Relaxed point defects in LaSrTiCuO6 (P2/c)

Each is one defect in a periodic cell, named by the atoms that it adds and removes. Nearby atoms may have rearranged, and its site needn't be the most stable one. Unless it was free, the lattice is the bulk crystal's, which may come from another functional.

One O vacancy (Cu16La16O95Sr16Ti16), relaxed in r2SCAN:
159
Lattice="0 -10.9798 0 -0.0198 5.4899 10.932 -15.6913 16.4698 10.9328" pbc="T T T"
O -0.003 -9.368 1.337
O -0.002 -3.922 1.341
La -0.003 -6.873 1.362
La -0.003 -1.411 1.362
O -1.76 -5.658 2.583
O -1.701 -0.167 2.601
O -2.014 -2.949 2.96
O -1.976 2.536 2.971
O -3.894 -1.177 4.033
O -3.906 4.184 4.026
O -0.007 -7.026 4.138
Ti -2.077 -6.875 4.101
Sr -4.185 -4.128 4.093
La -0.014 -4.112 4.109
Ti -2.077 -1.376 4.105
Sr -4.222 1.39 4.055
La -0.01 1.403 4.103
O -1.849 -5.306 5.3
O -1.746 0.168 5.326
O -5.842 -2.767 5.447
O -5.894 2.724 5.439
O -6.08 -0.021 5.489
O -6.01 5.475 5.498
O -2.083 -2.525 5.698
O -2.011 2.961 5.698
O -0.017 -3.918 6.743
Ti -2.087 -4.113 6.841
La -7.855 -1.372 6.825
Sr -4.204 -1.368 6.833
La -0.039 -1.393 6.824
O -3.895 1.236 6.787
Cu -9.774 1.377 6.834
Cu -5.923 1.377 6.832
Ti -2.084 1.385 6.839
La -7.843 4.118 6.841
Sr -4.187 4.116 6.835
Cu -9.774 6.867 6.833
Cu -5.923 6.866 6.831
O -7.848 7.01 6.781
O -3.899 -4.253 6.891
O -7.848 1.525 6.859
O -1.744 -5.66 8.046
O -1.807 -0.172 8.052
O -5.924 -2.726 8.184
O -9.664 -0.014 8.166
O -6.038 0.034 8.211
O -9.841 2.724 8.218
O -5.86 2.766 8.174
O -9.601 5.469 8.176
O -6.1 5.512 8.218
O -9.779 8.216 8.224
O -1.985 -2.948 8.425
O -2.072 2.54 8.431
La -7.854 1.363 9.532
O -7.853 3.899 9.519
La -7.852 6.898 9.458
O -7.854 9.558 9.496
O -0.018 -1.539 9.588
Cu -5.96 -1.37 9.565
Ti -2.088 -1.385 9.584
O -3.919 -1.3 9.589
Sr -4.198 1.364 9.574
La -0.017 1.38 9.56
O -0.02 3.862 9.559
Ti -13.619 4.112 9.562
Cu -9.746 4.123 9.572
Cu -5.959 4.124 9.569
Ti -2.086 4.114 9.574
O -11.801 4.318 9.608
O -3.906 4.32 9.586
Sr -11.467 6.881 9.614
Sr -4.232 6.886 9.6
Ti -13.621 9.592 9.567
Cu -9.749 9.609 9.565
O -11.79 9.677 9.602
Sr -11.51 12.341 9.57
O -13.683 8.017 10.691
O -13.656 13.514 10.702
O -1.811 0.185 10.771
O -1.738 5.648 10.785
O -5.891 2.734 10.916
O -9.478 5.561 10.945
O -9.654 11.002 10.905
O -6.058 -0.022 10.95
O -9.822 2.775 10.958
O -6.23 5.512 10.989
O -9.61 8.217 11.004
O -6.101 8.172 10.957
O -13.971 5.315 11.07
O -13.904 10.803 11.088
O -2.029 -2.524 11.163
O -2.063 2.957 11.165
Sr -4.247 -1.418 12.294
O -3.913 1.218 12.31
Cu -5.935 1.373 12.299
Ti -2.098 1.377 12.303
O -7.859 1.464 12.277
La -7.859 4.015 12.296
Sr -11.498 4.142 12.307
Sr -4.224 4.143 12.29
O -11.876 6.717 12.331
O -3.84 6.715 12.3
Ti -13.661 6.861 12.291
Cu -9.633 6.854 12.301
Cu -6.084 6.854 12.298
Ti -2.055 6.863 12.307
Sr -11.474 9.563 12.299
La -7.859 9.723 12.293
O -11.804 12.201 12.32
Ti -13.62 12.355 12.293
Cu -9.782 12.354 12.298
O -13.723 8.449 13.439
O -13.682 13.931 13.436
O -5.917 2.773 13.64
O -9.476 5.511 13.609
O -9.598 8.175 13.639
O -6.126 8.219 13.592
O -9.635 10.959 13.647
O -6.249 5.559 13.653
O -6.088 11.003 13.692
O -9.806 13.713 13.682
O -13.934 11.157 13.823
O -14.006 16.621 13.809
Cu -9.758 4.125 15.028
Cu -5.971 4.123 15.026
Sr -11.483 6.885 15.001
Ti -13.626 9.594 15.015
Cu -9.756 9.609 15.031
Cu -5.969 9.608 15.031
O -11.797 9.681 14.971
Sr -11.516 12.343 15.021
Ti -13.633 15.091 15.024
O -11.813 15.299 14.987
O -7.864 3.903 15.106
La -7.863 6.898 15.139
O -7.863 9.555 15.14
La -7.862 12.344 15.066
O -15.697 14.841 15.082
O -13.695 8.023 16.167
O -13.622 13.516 16.167
O -9.633 5.512 16.38
O -9.815 8.253 16.412
O -9.701 11.014 16.385
O -9.872 13.745 16.423
O -13.872 10.8 16.552
O -13.954 16.295 16.553
O -11.818 6.72 17.74
La -15.676 9.592 17.766
Sr -11.516 9.614 17.766
O -11.821 12.225 17.845
Ti -13.631 12.363 17.758
Sr -11.532 15.093 17.764
Ti -13.63 17.846 17.756
O -15.7 18.054 17.807
O -13.655 8.451 18.901
O -13.742 13.935 18.902
O -13.992 11.141 19.269
O -13.903 16.646 19.293
La -15.703 12.381 20.506
